Relaxed structures: amorphous As41Sb18Te41

A learned potential made each cell by melting and quenching, and set its density. DFT then relaxed only the atoms.

A cell of the glass (As32Sb14Te32), relaxed in r2SCAN-D3:
78
Lattice="13.466 0 0 0 13.466 0 0 0 13.466" pbc="T T T"
Te 10.791 12.348 0.004
Te 6.028 0.892 0.285
As 1.78 10.945 0.403
Te 2.906 4.378 0.463
Sb 10.249 3.173 0.611
Te 7.763 4.796 0.643
Te 6.693 8.777 0.593
As 4.57 7.051 0.886
As 1.048 8.692 1.246
As 8.761 1.202 1.72
Te 6.625 11.958 1.745
As 11.074 9.8 1.848
As 12.374 6.266 2.086
As 10.216 7.533 2.385
Sb 3.216 12.557 2.462
As 10.635 13.194 2.513
Sb 5.394 2.897 2.556
As 3.123 8.084 2.708
Te 11.528 3.959 3.009
As 2.151 5.861 3.34
Te 13.216 9.972 3.263
As 9.442 11.116 3.286
Te 0.657 13.409 3.311
Te 7.218 6.863 3.466
As 7.697 2.03 3.841
As 1.702 2.311 3.763
As 3.921 1.269 4.018
Te 6.36 9.385 4.36
Te 6.901 13.031 4.378
Te 4.411 5.091 4.495
Te 2.712 10.509 5.4
Te 7.788 5.177 5.547
Te 10.513 10.948 5.72
Te 11.018 1.515 5.792
Te 1.682 6.311 5.903
Sb 10.519 6.444 6.003
As 12.731 3.555 6.17
Te 13.046 8.127 6.166
As 1.466 2.424 6.257
Sb 4.587 8.756 6.567
Sb 8.876 8.812 6.655
Te 5.581 1.887 6.931
As 3.172 12.683 6.869
Te 0.718 0.067 7.205
Sb 3.901 3.964 7.819
As 5.794 10.758 7.913
As 8.829 3.46 8.045
As 8.33 13.359 8.109
As 10.264 1.491 8.325
Te 6.097 5.767 8.616
Te 12.825 3.988 8.753
Sb 10.431 5.489 8.781
Te 12.611 10.637 8.916
Sb 13.343 7.962 9.096
As 2.607 8.412 9.112
As 4.033 12.004 9.088
As 6.45 1.077 9.277
Te 9.354 9.342 9.416
Sb 6.566 9.361 10.059
Te 3.25 2.566 10.219
As 7.66 3.034 10.19
As 9.219 12.426 10.24
As 2.425 10.533 10.32
As 2.949 6.588 10.748
Te 0.01 0.462 10.809
As 5.362 6.277 11.057
Te 9.312 1.42 11.472
Te 7.031 11.724 11.494
Sb 13.134 11.309 11.88
Sb 5.05 3.772 12.032
Sb 0.654 4.213 12.186
Te 12.643 8.123 12.181
As 3.694 10.235 12.455
As 2.86 7.914 12.809
As 12.085 5.724 13.14
Te 3.299 0.411 13.332
Te 13.172 1.721 13.296
Sb 9.026 7.208 13.408

A cell of the glass (As32Sb14Te32), relaxed in r2SCAN-D3:
78
Lattice="13.466 0 0 0 13.466 0 0 0 13.466" pbc="T T T"
Sb 10.505 1.069 0.439
Sb 12.144 7.437 0.387
As 1.806 9.788 0.62
Te 4.452 2.401 0.653
As 5.287 12.268 0.985
Te 12.14 10.086 1.402
As 3.62 8.313 1.467
Te 2.853 12.772 1.813
Te 11.923 3.618 1.887
Sb 2.658 4.672 1.894
Te 8.021 1.876 1.953
Te 9.128 5.998 1.979
Te 5.748 9.766 1.984
As 0.913 2.629 2.143
Sb 9.533 10.877 2.18
Te 6.376 6.14 2.305
Te 11.275 13.073 2.743
Te 0.727 6.777 3.013
Te 6.87 13.06 3.055
As 2.893 8.037 3.798
Te 3.824 3.814 4.271
As 1.874 10.269 4.285
Sb 3.812 0.5 4.377
As 11.561 2.76 4.384
Te 10.328 9.381 4.522
As 0.666 3.004 4.57
As 9.044 5.633 4.602
Te 7.79 3.337 4.821
As 11.374 5.071 5.238
Te 1.118 0.531 5.339
Te 7.71 9.233 5.423
Te 4.07 11.219 5.354
As 8.846 12.864 5.685
As 11.216 12.122 5.925
Sb 5.524 6.64 6.322
Te 13.056 7.416 6.483
Te 1.157 9.723 6.755
Te 2.942 5.57 7.05
As 7.466 11.313 6.957
As 11.499 0.881 7.174
Te 5.205 1.502 7.247
Te 7.197 4.621 7.299
As 9.042 1.115 7.433
As 10.649 4.4 7.496
As 11.167 10.667 7.915
Sb 2.533 2.483 8.016
Sb 9.983 6.877 8.301
As 12.931 3.941 8.396
As 6.081 8.03 8.6
Sb 4.704 12.669 8.815
As 3.819 9.077 8.922
As 8.91 10.824 8.856
As 12.417 7.674 9.073
As 11.634 12.764 9.242
Te 1.948 13.225 9.176
As 2.945 6.773 9.416
As 9.185 13.191 9.541
As 5.297 5.947 9.689
As 13.396 5.684 10.129
Te 11.98 2.395 10.321
Te 2.89 3.553 10.609
Te 6.855 2.449 10.655
Te 0.78 9.75 10.726
As 9.264 6.069 10.758
As 5.617 0.216 11.225
As 4.19 9.12 11.378
Te 6.598 10.036 11.353
Sb 11.417 4.781 11.72
Te 10.326 8.298 11.735
Sb 3.092 1.056 11.851
Sb 11.682 11.507 11.975
As 2.719 10.977 12.106
Te 5.242 6.245 12.361
As 1.09 7.862 12.591
Te 9.019 12.358 12.759
Te 13.251 0.099 12.87
Sb 6.706 3.803 13.148
Sb 7.236 8.084 13.39

A cell of the glass (As32Sb14Te32), relaxed in r2SCAN-D3:
78
Lattice="13.466 0 0 0 13.466 0 0 0 13.466" pbc="T T T"
As 4.304 8.014 0.224
Te 8.172 9.125 0.36
Te 10.816 5.048 0.841
Sb 9.19 1.712 1.141
Te 5.301 2.41 1.275
As 12.103 12.569 1.285
Te 0.957 6.224 1.458
As 6.031 4.962 1.582
As 11.808 1.519 1.836
As 6.217 8.115 1.778
Te 11.748 9.033 2.101
As 2.935 7.738 2.297
Te 1.038 11.819 2.338
As 4.917 11.853 2.35
As 7.411 11.884 2.383
Sb 2.245 1.057 2.853
As 9.233 4.479 2.871
As 8.242 0.475 3.42
As 8.995 6.945 3.402
Sb 10.893 11.362 3.434
Sb 4.635 6.057 3.645
As 5.252 9.64 3.554
Sb 5.956 1.849 3.93
As 11.372 7.333 4.025
Sb 0.502 5.191 4.064
As 11.345 1.392 4.247
Te 3.005 3.846 4.289
As 7.541 10.305 4.305
As 4.239 13.288 4.277
As 10.902 3.829 4.615
Te 0.441 1.636 5.03
Te 13.314 11.406 4.953
As 6.972 4.8 5.286
Te 1.455 7.469 5.378
As 7.782 7.126 5.557
Te 3.225 10.618 6.067
As 6.625 11.779 6.057
Te 11.041 8.77 6.214
Te 8.984 3.447 6.395
Te 8.864 13.142 6.461
As 9.737 6.501 6.95
Te 4.68 2.192 7.518
Sb 4.572 8.571 7.539
Te 5.87 4.683 7.659
Sb 1.935 3.202 7.821
As 12.336 11.865 7.777
Te 12.46 4.642 7.873
Sb 0.215 7.152 7.965
Sb 2.453 12.544 8.011
Te 6.924 10.135 8.062
Te 11.602 0.755 8.774
As 10.3 10.754 8.775
Te 2.585 5.747 9.045
As 0.701 10.794 9.008
As 9.282 13.025 9.119
Te 8.716 7.156 9.266
Sb 4.511 11.78 9.945
As 1.36 1.765 9.999
Te 3.45 8.89 10.024
Te 9.136 3.088 10.145
Te 6.069 0.838 10.262
As 10.173 5.463 10.66
Sb 13.192 3.554 11.118
Te 5.785 5.196 11.189
Te 10.981 10.261 11.219
Te 13.055 7.434 11.387
Sb 0.013 11.771 11.445
As 1.471 5.599 11.498
As 3.073 1.83 11.835
Te 6.724 10.312 11.822
As 7.595 3.478 12.223
Te 3.058 12.672 12.253
As 8.72 5.667 12.723
Sb 6.719 13.019 12.736
Te 0.89 9.45 12.839
Te 9.558 13.045 12.812
Te 0.934 2.236 13.388
As 4.326 5.542 13.375

A cell of the glass (As32Sb14Te32), relaxed in r2SCAN-D3:
78
Lattice="13.466 0 0 0 13.466 0 0 0 13.466" pbc="T T T"
Te 12.833 8.238 0.487
Te 6.922 12.499 0.522
As 3.219 1.261 0.745
Te 0.171 11.893 0.673
As 11.904 4.192 1.287
Sb 2.482 10.365 1.353
As 4.277 6.493 1.561
Sb 10 1.201 1.933
As 8.186 5.497 1.874
Te 9.355 9.732 2.046
Te 5.397 8.765 2.177
Te 6.682 1.067 2.456
As 12.492 2.14 2.566
Te 2.5 2.586 2.918
Te 5.816 4.787 2.878
Te 2.129 6.457 3.139
Te 3.768 12.193 3.063
As 9.493 3.158 3.724
Sb 8.865 7.436 3.672
Te 11.536 6.531 3.869
As 11.532 12.689 3.876
Sb 1.377 13.415 3.917
Te 0.635 9.977 3.957
As 9.415 11.381 4.095
Sb 6.895 12.51 4.546
As 4.575 9.362 4.666
As 11.69 2.944 4.828
As 2.368 8.299 5.029
As 7.513 2.679 5.162
As 10.678 0.781 5.541
As 4.202 1.15 5.742
Te 5.612 7.23 5.793
Te 3.828 3.739 6.188
Sb 12.545 11.203 6.16
Te 9.894 9.934 6.257
As 2.078 0.204 6.568
As 7.8 0.619 6.551
Te 0.685 5.386 6.62
Te 11.863 7.059 6.59
As 2.916 11.322 6.661
Te 7.628 4.559 6.95
As 6.582 10.818 7.486
As 5.563 0.552 7.682
Te 11.831 0.14 7.976
Sb 10.364 4.349 8.07
Te 13.445 3.297 8.248
Sb 6.471 8.251 8.279
Te 1.032 10.24 8.275
As 4.43 11.318 8.642
Te 3.326 3.442 8.858
As 4.061 8.837 9.194
As 5.737 2.471 9.276
Sb 10.457 11.488 9.373
Sb 7.623 12.061 9.597
Te 9.123 2.316 9.698
Te 9.44 6.453 9.816
As 12.379 8.613 9.777
As 0.571 6.922 10.19
Te 1.332 0.642 10.559
As 4.853 1.043 11.12
As 12.579 5.133 11.16
Sb 0.925 11.347 11.283
Sb 11.36 1.865 11.41
Te 7.44 4.585 11.481
Te 7.64 9.89 11.464
Sb 4.926 8.984 11.712
As 11.209 8.768 11.896
Te 10.808 12.563 11.98
As 7.181 0.892 12.07
As 10.697 6.387 12.183
Te 1.619 7.958 12.39
Te 3.72 11.49 12.373
As 4.169 2.951 12.622
Te 0.641 4.469 13.249
Sb 0.699 1.31 13.257
Te 7.2 6.812 13.267
As 6.519 2.892 13.409
As 10.118 3.143 13.414

A cell of the glass (As32Sb14Te32), relaxed in r2SCAN-D3:
78
Lattice="13.466 0 0 0 13.466 0 0 0 13.466" pbc="T T T"
Te 4.614 6.665 0.291
Te 8.349 2.458 0.448
Te 11.761 2.744 0.351
As 1.703 12.812 0.533
Te 11.922 10.145 0.582
Sb 1.291 10.179 0.871
Sb 5.34 2.188 1.238
As 1.338 4.599 1.267
As 8.431 9.844 1.479
As 11.498 12.64 1.575
Te 9.785 6.407 1.933
As 4.203 9.451 2.081
As 7.954 12.2 2.198
Te 2.541 2.459 2.305
As 12.856 3.651 2.544
As 6.53 8.758 2.674
Te 4.08 12.013 2.674
Te 5.874 4.603 2.801
Sb 0.338 13.278 2.817
Te 9.289 2.278 3.119
Te 2.059 6.401 3.093
As 13.213 7.608 3.313
As 10.051 9.708 3.401
As 11.647 5.67 3.526
As 10.045 12.23 3.528
As 6.093 0.984 4.232
As 0.775 10.911 4.196
Sb 8.206 6.77 4.4
As 7.237 3.155 4.544
As 6.607 10.288 4.552
Sb 1.065 3.972 5.041
As 3.925 1.407 5.439
As 8.649 9.231 5.406
Sb 3.074 11.525 5.483
As 3.67 3.857 5.652
As 0.562 7.99 5.669
Te 4.538 9.086 5.682
Sb 12.449 11.704 5.987
Te 10.15 5.661 6.17
Te 7.457 13.357 6.175
Te 0.355 1.407 6.288
Te 6.063 5.99 6.258
Te 11.923 9.021 6.792
Te 11.2 1.93 6.988
Te 0.438 5.764 7.154
As 4.639 1.151 7.795
As 7.01 1.857 7.855
Te 2.42 10.036 8.126
Te 3.124 3.338 8.202
Sb 8.026 5.81 8.201
Sb 5.633 11.214 8.617
Sb 0.241 11.612 8.696
As 8.181 8.42 8.934
Te 8.433 11.69 9.209
As 4.128 5.658 9.264
As 11.369 6.516 9.441
Sb 11.486 1.247 9.76
Te 5.729 8.649 9.871
As 7.446 0.561 9.974
Te 1.514 0.259 10.071
As 13.218 3.271 10.206
Te 9.49 3.139 10.504
Sb 0.118 7.85 10.524
As 5.136 13.198 10.471
Sb 6.054 4.244 10.615
Te 12.259 10.68 10.874
Te 2.234 5.741 11.017
Te 9.663 7.736 11.015
As 11.456 4.76 11.196
Te 2.691 9.948 11.866
As 0.021 0.116 12.228
Te 4.105 3.15 12.366
Te 7.008 6.226 12.407
As 0.549 2.555 12.467
Te 5.784 12.555 12.948
Te 13.011 7.204 13.181
As 4.892 9.269 13.174
Sb 8.568 13.126 13.22

A cell of the glass (As33Sb15Te33), relaxed in r2SCAN-D3:
81
Lattice="13.6369 0 0 0 13.6369 0 0 0 13.6369" pbc="T T T"
Sb 11.719 5.063 0.244
As 9.01 0.227 0.276
Te 11.52 11.376 0.367
As 1.073 13.504 0.83
As 4.789 6.131 1.199
As 12.223 7.535 1.172
As 13.152 1.665 1.573
Te 8.444 4.854 1.636
Sb 7.097 7.37 1.732
Te 1.852 9.718 1.682
Te 3.117 2.905 1.771
Sb 4.779 10.185 2.224
Te 4.514 12.951 2.184
As 9.456 1.545 2.326
As 0.203 11.711 2.292
Te 8.795 10.748 2.931
Te 11.573 0.299 3.248
Te 10.596 7.217 3.207
Sb 1.025 2.41 3.675
Te 13.042 4.801 3.731
As 7.63 0.633 3.754
Sb 6.266 3.831 3.812
Te 2.892 6.874 3.834
As 11.083 9.708 3.79
Sb 2.053 9.39 4.679
Te 1.069 12.607 4.651
As 3.755 12.818 4.724
As 8.915 12.476 4.873
As 4.49 10.491 4.987
As 10.016 3.22 5.096
Te 6.785 6.233 5.145
As 7.746 2.379 5.516
Te 4.049 3.035 5.708
As 12.9 7.967 5.946
As 10.63 9.017 6.139
As 10.844 1.224 6.325
As 12.841 5.46 6.307
As 2.439 6.052 6.286
Te 7.124 11.432 6.519
Sb 10.135 5.301 6.726
As 11.35 11.305 6.791
Te 13.282 1.81 7.028
Sb 4.87 5.383 7.187
Te 2.505 8.332 7.672
Sb 5.174 1.166 7.877
Te 2.737 13.33 8.027
As 13.574 8.284 8.308
Te 6.372 8.063 8.546
Te 13.343 10.898 8.473
Sb 9.237 11.538 8.526
Te 9.55 1.297 8.601
Sb 4.449 11.077 8.677
Te 2.673 4.207 9.076
Te 9.046 8.759 9.219
Sb 10.3 4.017 9.313
Te 13.165 3.451 9.389
Te 6.99 3.984 9.458
As 4.543 2.725 10.019
Te 6.137 12.875 10.136
As 11.227 6.638 10.443
As 6.761 6.381 10.572
Sb 12.076 0.075 10.916
Te 2.156 0.798 10.968
Te 3.051 10.293 11.017
As 4.443 6.179 11.365
Te 10.131 11.657 11.412
Sb 12.146 9.123 11.515
As 13.099 5.436 11.561
Te 0.931 7.501 12.12
Sb 4.16 12.639 12.215
As 9.773 6.214 12.392
Te 10.627 1.848 12.591
As 13.613 12.284 12.618
As 7.566 3.905 12.904
As 6.966 8.462 12.85
Te 1.719 2.98 13.023
As 5.1 4.44 13.057
As 4.541 7.976 13.13
As 10.396 8.446 13.408
Te 6.69 1.492 13.549
Te 6.732 10.944 13.582
